Relaxed structures from a DFT study of interstitial H near the interface of pseudomorphic Si0.5Ge0.5 on Si(001)

They can include metastable forms and reference structures, such as a clean host or a free molecule. Learned potentials proposed many of the starting structures, and made any amorphous part.

A periodic cell (Ge120HSi360, net moment 1 μB), relaxed in HSE06:
481
Lattice="12.174 12.174 0 -12.174 12.174 0 0 0 33.1968" pbc="T T T"
Si -0.584 1.818 0.676
Ge -1.83 5.471 0.669
Ge 1.832 6.669 0.717
Si -6.711 7.969 0.689
Si 5.462 7.969 0.688
Ge -3.059 9.164 0.704
Ge 9.114 9.164 0.703
Ge 0.627 10.311 0.701
Si -7.907 11.573 0.728
Si 4.267 11.574 0.727
Ge -4.268 12.771 0.692
Ge 7.907 12.771 0.692
Si -0.584 13.992 0.676
Si -9.131 15.195 0.733
Si 3.044 15.196 0.733
Si -5.504 16.441 0.671
Si 6.672 16.441 0.672
Ge -1.831 17.646 0.668
Ge 1.833 18.843 0.717
Ge 0.626 22.484 0.702
Ge 6.071 6.113 2.05
Ge -1.178 3.628 2.1
Si 2.412 4.815 2.112
Ge -6.102 6.112 2.051
Ge -2.388 7.319 2.131
Si 1.227 8.497 2.125
Si -7.282 9.766 2.096
Si 4.892 9.766 2.095
Si -3.698 10.963 2.127
Si 8.476 10.963 2.127
Ge -12.15 12.195 2.112
Ge 0.024 12.196 2.112
Si -8.523 13.382 2.112
Si 3.652 13.383 2.111
Ge -4.928 14.629 2.108
Ge 7.247 14.628 2.109
Ge -1.179 15.803 2.099
Si 2.412 16.989 2.112
Ge -2.389 19.493 2.13
Si 1.227 20.67 2.125
Si 0.625 4.259 3.521
Ge 4.227 5.477 3.498
Ge -4.278 6.734 3.527
Si -0.537 7.881 3.519
Ge -9.119 9.154 3.507
Ge 3.056 9.154 3.508
Si -5.496 10.368 3.51
Si 6.678 10.367 3.51
Ge -1.859 11.559 3.508
Ge 10.314 11.559 3.509
Si -10.311 12.792 3.514
Si 1.863 12.793 3.513
Si -6.734 13.966 3.518
Si 5.44 13.966 3.518
Ge -3.051 15.219 3.521
Ge 9.124 15.219 3.522
Si 0.624 16.434 3.52
Ge 4.227 17.652 3.498
Ge -4.28 18.908 3.525
Si -0.539 20.055 3.518
Ge 1.222 2.43 4.943
Si 0.023 6.067 4.886
Si 3.645 7.309 4.898
Si -4.892 8.569 4.893
Si 7.281 8.569 4.893
Ge -1.182 9.704 4.904
Si -9.709 11.01 4.903
Si 2.467 11.011 4.901
Si -6.097 12.175 4.898
Si 6.077 12.175 4.897
Ge 1.221 14.605 4.942
Ge -7.316 15.795 4.942
Ge 4.858 15.795 4.942
Si 0.021 18.242 4.885
Si 3.643 19.484 4.897
Ge -1.183 21.877 4.905
Ge -3.681 4.877 4.965
Ge -2.454 13.389 4.992
Ge 9.72 13.389 4.992
Ge -3.684 17.052 4.962
Ge -1.781 5.482 6.345
Ge 1.842 6.664 6.31
Ge -6.705 7.91 6.286
Ge 5.471 7.907 6.288
Ge -3.056 9.096 6.319
Ge 0.644 10.43 6.329
Si -7.911 11.603 6.275
Si 4.264 11.603 6.274
Si -4.332 12.796 6.327
Si 7.842 12.796 6.326
Ge -1.786 17.658 6.342
Ge 1.84 18.84 6.309
Ge -3.057 21.268 6.32
Ge 0.642 22.601 6.333
Si -0.601 1.82 6.375
Si 3.034 3.06 6.365
Si -0.602 13.995 6.374
Si 3.032 15.235 6.364
Si -5.493 16.396 6.353
Si 6.681 16.397 6.352
Si -1.183 3.631 7.723
Si 2.463 4.854 7.746
Ge 1.203 8.533 7.727
Ge -7.326 9.785 7.697
Ge 4.85 9.784 7.697
Ge -3.627 10.994 7.72
Ge 8.547 10.994 7.719
Ge -8.52 13.394 7.744
Ge 3.653 13.395 7.742
Si -4.918 14.592 7.715
Si 7.257 14.593 7.713
Si -1.191 15.807 7.716
Si 2.459 17.03 7.743
Ge 6.078 18.232 7.747
Ge 1.199 20.704 7.734
Si 0.005 0.046 7.785
Si -2.457 7.285 7.753
Si 0.005 12.22 7.782
Ge -6.095 18.229 7.752
Si -2.459 19.458 7.755
Si -4.257 6.703 9.116
Ge -5.478 10.377 9.148
Ge 6.697 10.376 9.148
Si -1.795 11.556 9.138
Si 10.378 11.555 9.137
Si -6.693 14.046 9.146
Si 5.48 14.047 9.143
Ge -3.05 15.195 9.074
Ge 9.125 15.195 9.072
Ge 0.618 16.423 9.146
Si 4.24 17.625 9.145
Si -4.255 18.872 9.121
Ge 0.629 4.244 9.156
Si 4.243 5.447 9.152
Ge -0.647 7.917 9.171
Ge -9.144 9.16 9.177
Ge 3.032 9.158 9.176
Si -10.358 12.801 9.16
Si 1.815 12.802 9.158
Ge -0.653 20.084 9.179
Ge -3.661 4.88 10.506
Si 0.043 6.094 10.547
Si -1.262 9.762 10.549
Si -9.777 11.007 10.534
Si 2.398 11.005 10.53
Ge -2.44 13.363 10.548
Ge 9.736 13.364 10.546
Si -7.344 15.82 10.536
Si 4.827 15.824 10.527
Ge -3.661 17.049 10.514
Si -1.264 21.935 10.55
Si 1.266 2.421 10.572
Ge 3.66 7.269 10.58
Ge -4.863 8.505 10.561
Ge 7.312 8.503 10.561
Ge -6.069 12.244 10.575
Ge 6.105 12.246 10.572
Si 1.252 14.602 10.557
Si 0.031 18.258 10.559
Ge 3.657 19.444 10.578
Ge -1.799 5.521 11.921
Ge 0.583 10.371 11.933
Ge 4.21 11.612 11.945
Si 3.032 15.243 11.934
Ge 6.663 16.407 11.943
Ge -1.805 17.673 11.945
Ge 0.579 22.547 11.934
Ge -0.573 1.815 11.968
Si 3.051 3.055 11.96
Si 1.822 6.641 11.966
Si -6.685 7.89 11.966
Si 5.492 7.889 11.968
Si -3.052 9.197 11.953
Si 9.122 9.191 11.956
Ge -7.964 11.612 11.95
Si -4.241 12.801 12.008
Si 7.933 12.805 12.004
Ge -0.574 13.986 11.968
Ge -5.509 16.4 11.954
Si 1.816 18.818 11.963
Ge 1.218 8.49 13.337
Ge -7.29 9.734 13.337
Ge 4.886 9.735 13.337
Si 8.557 10.991 13.349
Si 3.614 13.454 13.316
Ge 1.213 20.665 13.337
Ge -1.206 3.69 13.378
Si 2.435 4.853 13.364
Ge 6.058 6.082 13.414
Ge -2.483 7.356 13.357
Si -3.616 10.99 13.354
Si -0.02 12.157 13.386
Si 12.153 12.159 13.388
Si -8.53 13.44 13.355
Si -4.843 14.601 13.377
Si 7.33 14.612 13.365
Ge -1.218 15.834 13.409
Si 2.428 17.031 13.357
Ge 6.055 18.258 13.409
Ge -2.485 19.523 13.365
Si -3.066 3.113 14.739
Ge -10.352 12.796 14.746
Ge 1.825 12.796 14.74
Ge 5.44 14.045 14.725
Si 0.637 4.282 14.759
Si 4.213 5.455 14.796
Si -4.268 6.679 14.786
Ge -0.633 7.954 14.802
Ge 3.065 9.079 14.793
Ge -5.442 10.389 14.767
Ge 6.739 10.387 14.767
Si -1.821 11.561 14.757
Si 10.348 11.558 14.755
Ge -6.695 14.011 14.777
Si -3.077 15.24 14.779
Si 0.637 16.452 14.759
Si 4.204 17.638 14.79
Si -4.266 18.842 14.795
Ge -0.634 20.126 14.807
Ge 3.059 21.257 14.791
Si 6.014 12.214 16.122
Ge 9.763 13.453 16.093
Ge 1.216 2.472 16.195
Si -3.66 4.883 16.162
Ge 0.012 6.076 16.193
Si 3.655 7.251 16.199
Ge -4.86 8.506 16.191
Ge 7.311 8.5 16.199
Si -1.231 9.792 16.189
Ge -9.733 10.956 16.203
Ge 2.444 10.954 16.201
Si -6.092 12.184 16.198
Ge -2.451 13.394 16.161
Ge 1.219 14.644 16.192
Si -7.311 15.849 16.18
Si 4.856 15.861 16.171
Si -3.659 17.037 16.17
Ge 0.01 18.242 16.197
Si 3.65 19.433 16.197
Si -1.228 21.968 16.195
Si 7.773 13.111 17.316
Si -5.483 16.442 17.54
Si 6.673 16.503 17.527
Si -0.624 1.838 17.585
Si -1.854 5.465 17.557
Si 1.849 6.697 17.587
Si -6.729 7.922 17.564
Si 5.456 7.886 17.573
Si -3.019 9.146 17.573
Si 0.584 10.35 17.573
Si -7.889 11.581 17.58
Si 4.29 11.577 17.581
Si -4.286 12.776 17.569
Si -0.614 13.99 17.578
Si -9.098 15.234 17.576
Si 3.077 15.236 17.571
Si -1.841 17.588 17.564
Si 1.847 18.871 17.587
Si -2.984 21.224 17.569
Si 0.583 22.526 17.579
H 8.192 11.857 18.238
Si -0.005 0.005 18.93
Si -1.232 3.659 18.932
Si 2.446 4.87 18.941
Si -6.099 6.122 18.925
Si -2.426 7.305 18.917
Si 1.216 8.524 18.926
Si -7.311 9.747 18.927
Si 4.873 9.728 18.919
Si -3.658 10.958 18.929
Si -0.003 12.171 18.933
Si -8.513 13.402 18.932
Si 3.66 13.401 18.926
Si -4.878 14.616 18.913
Si 7.265 14.71 18.918
Si -1.222 15.795 18.94
Si 2.446 17.044 18.94
Si -6.084 18.248 18.931
Si -2.407 19.416 18.929
Si 1.214 20.697 18.931
Si 8.644 10.6 19.2
Si 0.606 4.259 20.284
Si 4.269 5.474 20.299
Si -4.258 6.703 20.277
Si -0.604 7.903 20.286
Si -9.135 9.137 20.289
Si 3.044 9.135 20.285
Si -5.479 10.339 20.288
Si -1.831 11.566 20.29
Si -10.346 12.784 20.285
Si 1.83 12.783 20.282
Si -6.691 14.006 20.291
Si 5.48 14.003 20.285
Si -3.055 15.207 20.291
Si 9.122 15.216 20.284
Si 0.611 16.426 20.286
Si 4.269 17.654 20.296
Si -4.256 18.858 20.286
Si -0.599 20.067 20.294
Si 6.661 10.281 20.354
Si 10.409 11.547 20.36
Si 1.213 2.433 21.644
Si -3.655 4.872 21.641
Si 0.003 6.081 21.649
Si 3.655 7.305 21.648
Si -4.866 8.518 21.649
Si -1.218 9.734 21.641
Si 2.439 10.959 21.645
Si -6.084 12.171 21.643
Si 6.095 12.173 21.643
Si 1.219 14.604 21.646
Si -3.654 17.035 21.65
Si 3.654 19.482 21.647
Si 7.299 8.474 21.689
Si -9.739 10.958 21.651
Si -2.441 13.386 21.652
Si 9.728 13.392 21.653
Si -7.301 15.823 21.658
Si 4.875 15.825 21.653
Si 0.01 18.248 21.654
Si -1.187 21.882 21.683
Si -0.611 1.822 23.005
Si 3.04 3.04 23.006
Si -1.827 5.473 23.003
Si 1.828 6.693 23.005
Si -6.693 7.911 23.006
Si 5.469 7.882 23.036
Si -3.04 9.126 23.006
Si 0.608 10.347 23
Si -7.91 11.565 23.004
Si 4.266 11.563 23.002
Si -4.262 12.774 23.01
Si 7.913 12.773 23.013
Si -0.61 13.998 23.004
Si 3.045 15.213 23.006
Si -5.476 16.428 23.016
Si 6.7 16.433 23.008
Si -1.824 17.646 23.007
Si 1.834 18.864 23.012
Si -3.038 21.292 23.017
Si 0.633 22.504 23.034
Si -1.218 3.648 24.365
Si 2.435 4.866 24.365
Si -6.085 6.084 24.366
Si -2.433 7.299 24.364
Si 1.217 8.521 24.361
Si -7.301 9.737 24.363
Si 4.872 9.733 24.363
Si -3.651 10.949 24.367
Si 8.524 10.945 24.371
Si -0.001 12.171 24.362
Si -8.523 13.389 24.363
Si 3.656 13.387 24.362
Si -4.867 14.6 24.369
Si 7.307 14.605 24.365
Si -1.216 15.822 24.367
Si 2.44 17.037 24.367
Si -6.092 18.238 24.39
Si -2.43 19.468 24.375
Si 1.234 20.681 24.385
Si -0.001 24.342 24.367
Si 0.608 4.262 25.723
Si 4.255 5.462 25.737
Si -4.258 6.69 25.725
Si -0.608 7.912 25.723
Si -9.118 9.123 25.732
Si 3.043 9.129 25.718
Si -5.477 10.341 25.724
Si 6.695 10.34 25.725
Si -1.826 11.562 25.725
Si 10.348 11.56 25.728
Si -10.348 12.783 25.722
Si 1.827 12.782 25.719
Si -6.697 13.995 25.723
Si 5.48 13.996 25.722
Si -3.041 15.21 25.727
Si 9.133 15.211 25.726
Si 0.61 16.435 25.724
Si 4.265 17.645 25.726
Si -4.258 18.859 25.732
Si -0.605 20.082 25.732
Si 1.219 2.436 27.081
Si -3.651 4.862 27.084
Si 0 6.087 27.084
Si 3.648 7.3 27.077
Si -4.869 8.515 27.083
Si 7.304 8.514 27.084
Si -1.218 9.737 27.084
Si -9.737 10.955 27.077
Si 2.436 10.956 27.075
Si -6.088 12.168 27.079
Si 6.087 12.169 27.079
Si -2.432 13.387 27.087
Si 9.741 13.387 27.087
Si 1.221 14.609 27.08
Si -7.305 15.813 27.091
Si 4.875 15.819 27.083
Si -3.65 17.033 27.089
Si 0.002 18.257 27.09
Si 3.658 19.47 27.086
Si -1.218 21.91 27.087
Si -0.604 1.825 28.442
Si -1.826 5.474 28.443
Si 1.826 6.698 28.443
Si -6.693 7.901 28.44
Si 5.474 7.903 28.434
Si -3.047 9.129 28.443
Si 9.127 9.129 28.445
Si 0.612 10.351 28.436
Si -7.914 11.563 28.438
Si 4.26 11.563 28.435
Si -4.265 12.779 28.44
Si 7.909 12.778 28.441
Si -0.602 13.998 28.441
Si -9.131 15.213 28.446
Si 3.047 15.217 28.44
Si -5.478 16.424 28.447
Si 6.699 16.425 28.445
Si -1.825 17.646 28.447
Si 1.83 18.87 28.446
Si 0.614 22.524 28.437
Si -1.213 3.648 29.802
Si 2.44 4.872 29.8
Si 6.08 6.078 29.797
Si -2.443 7.3 29.799
Si 1.219 8.53 29.797
Si -7.305 9.73 29.787
Si 4.868 9.732 29.785
Si -3.655 10.958 29.802
Si 8.519 10.958 29.803
Si -12.16 12.175 29.8
Si 0.014 12.175 29.799
Si -8.524 13.386 29.8
Si 3.652 13.389 29.796
Si -4.875 14.597 29.808
Si 7.3 14.598 29.807
Si -1.212 15.82 29.804
Si 2.442 17.045 29.801
Si 6.084 18.25 29.801
Si -2.443 19.473 29.8
Si 1.22 20.703 29.798
Si -0.613 7.918 31.144
Si 6.683 10.347 31.15
Si -1.818 11.572 31.147
Si 10.356 11.572 31.147
Si -0.613 20.091 31.144
Si 0.621 4.253 31.156
Si 4.26 5.478 31.171
Si -4.273 6.692 31.16
Si -9.123 9.132 31.157
Si 3.05 9.133 31.155
Si -5.49 10.347 31.151
Si -10.337 12.776 31.172
Si 1.839 12.778 31.17
Si -6.709 13.999 31.167
Si 5.465 14 31.166
Si -3.042 15.207 31.157
Si 9.132 15.208 31.157
Si 0.622 16.426 31.157
Si 4.262 17.651 31.171
Si -4.276 18.867 31.157
Si 1.238 2.433 32.531
Si -3.688 4.852 32.503
Si 0.006 6.09 32.483
Si 3.668 7.318 32.519
Si -4.896 8.522 32.51
Si 7.277 8.522 32.509
Si -1.219 9.745 32.494
Si -9.7 10.955 32.528
Si 2.475 10.957 32.527
Si -6.119 12.162 32.512
Si 6.055 12.162 32.511
Si -2.406 13.393 32.517
Si 9.769 13.393 32.517
Si 1.239 14.607 32.531
Si -7.33 15.82 32.536
Si 4.846 15.819 32.537
Si -3.69 17.026 32.501
Si 0.007 18.264 32.483
Si 3.67 19.491 32.52
Si -1.219 21.919 32.494
